Relaxed structures from a DFT study of interstitial H near the interface of amorphous Al2O3 on amorphous InGaZn4O7

They can include metastable forms and reference structures, such as a clean host or a free molecule. Learned potentials proposed many of the starting structures, and made any amorphous part.

A periodic cell (Al104Ga22HIn22O310Zn88, net moment 1 μB), relaxed in HSE06:
547
Lattice="11 11 0 -11 11 0 0 0 25.5228" pbc="T T T"
Zn 3.569 4.389 0.035
Al -7.381 12.345 0.033
Al 3.62 12.345 0.032
Zn 3.569 15.389 0.035
Zn 0.559 1.342 0.183
O -2.436 7.761 0.164
Zn 0.559 12.343 0.184
O -5.483 14.882 0.162
O 5.517 14.882 0.161
O -2.436 18.761 0.164
Al -0.309 4.588 0.326
Al -0.308 15.588 0.327
Zn 2.241 6.975 0.359
Zn -0.48 7.908 0.419
Zn -5.909 8.634 0.362
Zn 5.092 8.634 0.362
Zn 2.24 17.975 0.36
Zn -0.48 18.907 0.419
Ga -4.355 11.498 0.494
Ga 6.645 11.498 0.494
O -3.996 9.729 0.562
O 7.005 9.729 0.562
In -3.422 5.827 0.659
In -3.422 16.827 0.659
O -7.797 8.841 0.766
O 3.203 8.841 0.765
O 3 5.613 1.419
O -4.986 7.202 1.412
O 6.015 7.202 1.413
Zn -2.378 13.294 1.412
Zn 8.622 13.293 1.412
O 3 16.613 1.419
O -7.039 12.858 1.69
O 3.96 12.86 1.689
O -0.562 1.555 1.824
O -0.562 12.556 1.825
O -3.224 3.98 2.055
O -0.126 4.48 2.109
O 0.873 7.602 2.088
In -3.249 8.453 2.1
In 7.751 8.453 2.101
O -4.128 12.361 2.099
O 6.872 12.361 2.099
O -3.224 14.98 2.056
O -0.126 15.48 2.11
O 0.873 18.602 2.089
In -5.276 14.196 2.259
In 5.724 14.196 2.258
Zn 4.466 6.523 2.373
Zn 4.466 17.524 2.373
O -2.341 6.587 2.543
O -2.34 17.587 2.545
Zn 1.368 5.702 2.567
Zn -8.629 8.902 2.608
Zn 2.371 8.904 2.607
Zn 1.368 16.701 2.569
Zn -0.274 10.898 2.797
Zn 10.724 10.898 2.796
O -1.46 9.361 2.938
O -1.46 20.36 2.939
O -9.315 10.685 3.04
O 1.686 10.686 3.038
Ga -7.939 11.961 3.049
Ga 3.06 11.963 3.047
Zn 0.34 2.797 3.151
Zn 0.34 13.797 3.153
O 4.877 4.875 3.303
O 4.877 15.876 3.302
Zn -0.505 7.698 3.533
Zn -0.506 18.697 3.533
In -2.058 4.826 3.633
O -7.2 7.914 3.617
O 3.8 7.915 3.614
O -4.04 9.581 3.626
O 6.96 9.581 3.626
In -2.056 15.826 3.634
O 2.184 2.45 3.792
O -6.594 11.016 3.845
O 4.406 11.018 3.842
O 2.184 13.452 3.792
Zn -4.688 11.644 3.852
Zn 6.311 11.644 3.852
O 1.964 5.463 4.44
Zn -5.706 8.94 4.438
Zn 5.294 8.938 4.437
O -5.448 13.544 4.357
O 5.551 13.545 4.357
O 1.964 16.462 4.443
In 3.445 3.86 4.631
Ga -2.359 10.005 4.584
Ga 8.641 10.005 4.586
In 3.447 14.859 4.63
O -0.785 3.399 4.68
O -0.784 14.4 4.683
Zn -5.239 5.714 4.831
O -0.726 11.156 4.783
O 10.274 11.156 4.782
Zn -5.239 16.714 4.833
O 0.925 8.377 4.859
O 0.926 19.378 4.86
O -1.033 6.303 5.015
O -1.033 17.303 5.017
Zn 2.612 7.315 5.072
Zn 2.612 18.314 5.075
Zn -9.985 10.322 5.201
Zn 1.011 10.32 5.208
O -3.415 5.017 5.277
O -3.415 16.016 5.278
O -3.327 11.418 5.353
O 7.672 11.418 5.354
O -4.654 7.365 5.557
O 6.348 7.365 5.557
In 0.392 4.83 5.732
Zn -6.737 11.466 5.731
Zn 4.26 11.469 5.728
In 0.394 15.83 5.737
O -2.074 8.62 5.763
O -2.073 19.621 5.766
Ga -2.878 6.86 5.902
Zn -1.579 12.535 5.939
Zn 9.419 12.536 5.938
Ga -2.876 17.859 5.901
O -6.357 15.637 6.083
O 4.642 15.64 6.083
O -5.905 9.739 6.198
O 5.091 9.74 6.194
O -8.59 11.224 6.208
O 2.408 11.227 6.209
In -4.55 14.217 6.182
In 6.448 14.218 6.182
In -0.26 7.931 6.588
In -0.258 18.935 6.589
O 1.806 3.585 6.676
O 1.807 14.586 6.684
O 3.246 7.728 6.844
O 3.244 18.73 6.848
Zn -4.363 10.803 6.914
Zn 6.63 10.808 6.913
Zn 1.52 1.662 7.036
O -5.625 12.456 7.022
O 5.37 12.459 7.02
Zn 1.523 12.663 7.045
O -2.81 13.454 7.145
O 8.19 13.456 7.143
Zn -5.68 8.128 7.228
Zn 5.325 8.134 7.233
O 0.561 6.159 7.416
Zn 2.767 9.586 7.448
O 0.562 17.163 7.417
O 0.734 9.47 7.475
Zn -8.236 9.587 7.456
O 0.735 20.47 7.482
O -0.298 1.47 7.6
O -0.297 12.471 7.603
O -2.262 6.913 7.724
O -2.264 17.91 7.724
Zn 4.689 5.117 7.971
Zn 4.687 16.119 7.972
Zn 2.328 6.786 8.232
O -4.74 15.044 8.188
O 6.261 15.05 8.185
Zn 2.327 17.788 8.24
Ga 1.974 3.836 8.53
O -5.397 6.761 8.538
O 5.605 6.757 8.536
O -4.218 9.659 8.458
O 6.767 9.654 8.453
Ga 1.976 14.834 8.54
Zn -1.291 2.861 8.553
Zn 0.042 10.828 8.648
Zn -6.76 12.184 8.581
Zn 4.24 12.185 8.585
Zn -1.294 13.861 8.553
Zn 0.04 21.83 8.65
Zn -3.685 5.637 8.833
Zn -4.003 13.369 8.806
Zn 7.005 13.379 8.805
Zn -3.686 16.631 8.83
O -7.161 10.302 8.924
O 3.845 10.297 8.915
O -8.439 13.122 8.899
O 2.562 13.122 8.916
Zn -0.748 5.722 8.957
Zn -0.747 16.726 8.957
O 3.12 5.123 9.114
In -2.657 8.519 9.141
In 8.329 8.517 9.132
O 3.121 16.125 9.12
O -2.209 4.471 9.346
O -2.207 15.473 9.348
O 0.4 4.013 9.426
O 0.399 15.019 9.426
O -1.482 10.131 9.713
O 9.506 10.125 9.702
O 2.358 7.74 9.851
O -5.313 12.409 9.937
O 5.699 12.414 9.928
O 2.364 18.743 9.859
Zn -5.288 10.245 10.095
Zn 5.705 10.249 10.101
O -2.437 13.047 10.084
O 8.571 13.047 10.084
O 1.193 10.963 10.247
O -0.545 7.126 10.269
O -9.824 10.966 10.258
O -0.537 18.124 10.276
O -3.454 7.1 10.413
Zn -5.463 7.283 10.401
Zn 5.538 7.272 10.401
O -3.454 18.097 10.412
In -8.145 9.616 10.693
In 2.862 9.609 10.683
Ga -2.43 11.375 10.827
Ga 8.568 11.374 10.826
In -8.853 12.691 10.982
In 2.155 12.683 11.008
Ga -2.571 3.683 11.113
Ga 1.095 7.262 11.061
Ga -2.575 14.685 11.112
Ga 1.101 18.266 11.071
Zn 3.474 5.104 11.236
O -6.232 8.848 11.244
O 4.768 8.835 11.24
Zn 3.479 16.106 11.236
Zn 0.41 4.402 11.392
Zn -0.186 10.003 11.421
O -3.82 10.396 11.381
O 7.177 10.396 11.381
Ga -5.594 13.473 11.399
Ga 5.408 13.465 11.397
O -4.393 14.894 11.363
O 6.611 14.89 11.365
Zn 0.407 15.412 11.388
Zn -0.212 20.97 11.402
O -7.296 14.181 11.498
O 3.711 14.185 11.511
Zn -2.01 6.965 11.733
Zn -2.01 17.961 11.729
O -1.397 4.938 11.849
O -7.518 11.316 11.825
O 3.572 11.325 11.769
O -6.047 6.148 11.948
O 4.95 6.141 11.95
O -1.401 15.938 11.853
O 1.209 8.805 12.044
O 1.205 19.815 12.049
O 1.712 5.772 12.053
O 1.716 16.774 12.058
O 0.73 2.656 12.158
O -1.211 11.441 12.183
O 9.794 11.424 12.175
O 0.727 13.671 12.163
O -1.586 8.659 12.659
O -1.587 19.652 12.657
Zn -4.526 5.299 12.783
Zn -4.527 16.298 12.788
O -2.529 2.642 12.899
O -2.539 13.649 12.902
Zn -6.261 7.856 12.982
Zn 4.734 7.85 12.982
Zn -3.244 9.592 13.035
Zn 7.754 9.588 13.034
H 1.37 11.199 12.951
Ga -0.806 1.971 13.123
O -5.372 12.636 13.14
O 5.64 12.639 13.143
Ga -0.813 12.991 13.131
Al -6.885 11.54 13.425
Al 4.131 11.536 13.404
O -2.998 6.242 13.618
O -3.002 17.242 13.622
Zn 0.031 8.58 13.695
Zn 0.03 19.585 13.699
Zn -1.331 5.287 13.801
Zn -1.332 16.296 13.805
O 3.012 7.542 13.892
O 3.017 18.542 13.89
Al 2.013 6.078 14.041
Al 2.017 17.079 14.039
O -4.655 8.334 14.11
O 6.339 8.333 14.108
Ga -3.886 13.422 14.124
Ga 7.123 13.427 14.121
Zn -6.691 14.256 14.091
Zn 4.312 14.255 14.076
Zn 1.564 2.703 14.155
O 2.732 4.438 14.239
O 0.231 6.676 14.242
O 3.176 12.665 14.247
Zn 1.563 13.713 14.153
O 2.734 15.439 14.24
O 0.235 17.677 14.246
O -6.771 9.995 14.347
O 4.226 9.997 14.34
O -7.817 12.668 14.289
O -4.816 15.068 14.348
O 6.189 15.07 14.345
O 0.193 1.256 14.431
O -0.445 3.749 14.402
O -0.451 14.751 14.402
O 0.173 12.268 14.455
O -3.785 10.644 14.62
O 7.217 10.639 14.62
O 1.244 20.637 14.849
O 1.237 9.635 14.86
Al -3.431 7.319 14.977
Al -8.14 8.928 14.954
Al 2.859 8.929 14.955
Al -3.438 18.321 14.98
Al -5.207 9.767 15.259
Al 5.79 9.767 15.257
Al -10.629 11.01 15.569
Al 0.361 11.008 15.582
O -3.202 12.891 15.778
O 7.801 12.889 15.775
O -1.964 7.831 15.851
O -1.974 18.838 15.854
O 4.344 5.691 16.019
O 1.827 6.013 15.999
O -1.289 10.426 15.977
O 9.718 10.429 15.97
Al -2.877 11.184 15.996
Al 8.128 11.182 15.991
O 4.35 16.687 16.019
O 1.836 17.013 16.002
Al -0.232 3.787 16.119
Al 0.195 6.715 16.064
Al -0.233 14.786 16.12
Al -5.106 15.779 16.063
Al 5.899 15.78 16.058
Al 0.205 17.712 16.068
Al 2.964 4.441 16.154
O -4.189 6.379 16.233
O -6.41 14.246 16.169
O 4.584 14.237 16.157
Al 2.971 15.435 16.153
O -4.194 17.379 16.235
O 1.498 3.264 16.27
O 1.499 14.262 16.266
O -0.893 5.429 16.597
O -7.819 8.417 16.597
O 3.179 8.419 16.598
O -5.668 11.167 16.564
O 5.329 11.166 16.561
O -0.89 16.431 16.597
O -4.642 8.902 16.705
O 6.348 8.9 16.704
O -3.603 4.162 16.978
Al -1.273 8.963 16.977
O -3.602 15.164 16.98
Al -1.27 19.967 16.972
O 0.328 8.193 17.076
O -10.089 11.549 17.069
O 0.907 11.551 17.077
Al -6.158 12.785 17.121
Al 4.842 12.784 17.118
O 0.331 19.193 17.072
O -1.149 2.888 17.249
O -1.15 13.888 17.25
Al 3.505 6.492 17.411
Al 3.503 17.491 17.408
Al 1.621 2.007 17.539
Al -2.451 5.371 17.544
Al 1.621 13.01 17.541
Al -3.036 13.545 17.528
Al 7.965 13.544 17.525
Al -2.45 16.372 17.545
O -3.267 11.008 17.737
O 7.734 11.003 17.732
Al -4.585 7.458 17.795
Al 6.415 7.457 17.795
Al 1.92 8.652 17.837
Al 1.921 19.653 17.836
O 3.067 4.73 17.939
O -7.713 12.536 17.949
O 3.287 12.536 17.947
O 3.07 15.726 17.938
Al -4.921 10.245 17.981
Al 6.078 10.243 17.978
O -4.83 13.343 18.211
O 6.169 13.344 18.208
O -5.984 6.564 18.439
O 5.017 6.564 18.441
O -3.224 6.599 18.568
O 2.415 7.196 18.63
O -3.224 17.599 18.568
O 2.414 18.195 18.628
O -1.518 9.433 18.674
O -1.514 20.433 18.672
O -8.785 10.036 18.843
O 2.214 10.036 18.842
O 1.093 2.946 18.932
O 1.093 13.949 18.932
Al -0.804 3.077 19.103
O -1.836 4.578 19.099
O -5.016 8.821 19.081
O 5.986 8.821 19.081
O -2.209 12.9 19.086
O 8.791 12.898 19.083
Al -0.804 14.079 19.104
O -1.834 15.579 19.1
Al -2.062 11.14 19.24
Al 8.938 11.139 19.237
O -5.913 11.132 19.326
O 5.087 11.132 19.323
Al -7.673 11.339 19.252
Al 3.327 11.338 19.251
Al 2.509 4.188 19.492
Al 2.511 15.19 19.493
Al -5.261 14.101 19.723
Al 5.739 14.101 19.721
O -4.552 4.695 20.054
O 1.137 5.295 20.076
Al -5.812 5.934 20.078
Al 5.188 5.934 20.08
Al -0.995 8.508 20.067
O -7.056 14.11 20.108
O 3.944 14.109 20.108
O -4.551 15.695 20.056
O 1.137 16.296 20.075
Al -0.996 19.508 20.066
Al -2.822 5.629 20.151
O 0.73 8.412 20.152
Al -2.822 16.63 20.151
O 0.73 19.412 20.151
Al 2.029 6.958 20.337
O -0.327 11.253 20.264
O 10.673 11.253 20.263
Al 2.028 17.96 20.336
Al -9.822 10.147 20.423
Al 1.178 10.147 20.423
O -1.672 7.002 20.465
O -1.672 18.002 20.464
O 3.57 5.578 20.639
Al -5.954 8.642 20.57
Al 5.047 8.641 20.57
O -3.243 10.811 20.558
O 7.757 10.811 20.557
O 3.57 16.577 20.637
O -8.555 11.421 20.789
O 2.446 11.421 20.788
O -0.472 3.029 20.942
Al -4.895 11.345 20.859
Al 6.106 11.345 20.856
O -0.471 14.029 20.943
O -7.682 8.331 20.976
O 3.319 8.331 20.976
O -5.096 13.068 21.146
O 5.905 13.067 21.143
O -5.143 7.156 21.19
O 5.857 7.156 21.191
Al 0.569 4.358 21.423
Al 0.569 15.36 21.422
O -1.48 9.19 21.646
O -1.48 20.19 21.645
Al -0.254 1.427 21.666
O -5.699 9.987 21.658
O 5.301 9.987 21.656
Al -0.254 12.428 21.666
Al -6.741 13.631 21.846
Al 4.262 13.63 21.845
O 2.187 3.761 22.041
O -2.628 5.549 22.021
O 2.186 14.762 22.04
O -2.627 16.55 22.021
O 1.839 6.639 22.138
O 1.839 17.639 22.137
Al -1.972 7.297 22.188
Al -2.591 10.491 22.225
Al 8.409 10.491 22.224
Al -1.972 18.297 22.188
O -10.053 10.078 22.358
O 0.947 10.079 22.358
Al 3.284 5.333 22.506
O -1.763 12.13 22.524
O 9.237 12.13 22.523
Al 3.284 16.332 22.505
Al -8.651 11.321 22.578
Al 2.35 11.321 22.578
Al -8.017 8.064 22.744
Al 2.984 8.064 22.744
O -7.041 12.148 22.768
O 3.96 12.148 22.767
O -6.286 15.078 22.819
O 4.715 15.078 22.818
O 1.068 1.619 22.928
O 1.069 12.62 22.927
O -0.215 4.817 22.958
O -3.366 7.931 23.007
O 7.635 7.931 23.008
O -4.16 11.324 22.991
O 6.84 11.324 22.99
O -0.215 15.817 22.958
Al -5.022 7.213 23.08
Al 5.978 7.213 23.081
O -6.785 6.821 23.159
O 4.216 6.821 23.16
Al -2.045 4.587 23.338
O -0.561 7.493 23.265
Al -2.045 15.588 23.338
O -0.561 18.493 23.265
Al -0.383 9.308 23.363
Al -5.931 10.565 23.379
Al 5.07 10.565 23.378
O -3.442 14.381 23.399
O 7.558 14.381 23.398
Al -0.383 20.308 23.364
O -7.742 9.846 23.477
O 3.259 9.846 23.477
Al -3.099 12.661 23.544
Al 7.901 12.66 23.544
Al 0.822 6.357 23.647
Al 0.822 17.357 23.647
Al 1.647 3.267 23.765
Al 1.647 14.267 23.765
O -2.035 9.946 23.889
O 8.965 9.947 23.888
Al -4.956 15.216 24.001
Al 6.043 15.216 24
O 2.278 5.089 24.082
O -5.245 8.866 24.08
O 5.756 8.866 24.08
O 2.279 16.089 24.082
O -4.46 5.876 24.211
O 1.942 7.868 24.212
O -4.46 16.876 24.212
O 1.942 18.867 24.212
Al -3.3 8.889 24.545
Al 7.701 8.89 24.546
O -7.989 13.733 24.761
O 3.012 13.734 24.759
Al -8.879 9.57 24.993
Al 2.121 9.57 24.993
O 0.391 3.166 25.087
O -1.922 4.746 25.118
O 0.3 9.536 25.072
O -5.952 11.411 25.075
O 5.049 11.411 25.074
O 0.392 14.166 25.088
O -1.921 15.746 25.118
O 0.3 20.535 25.073
O -2.983 12.473 25.267
O 8.017 12.473 25.267
O 0.347 6.155 25.414
O 0.347 17.155 25.414
O -8.825 11.318 25.492
O 2.175 11.319 25.491
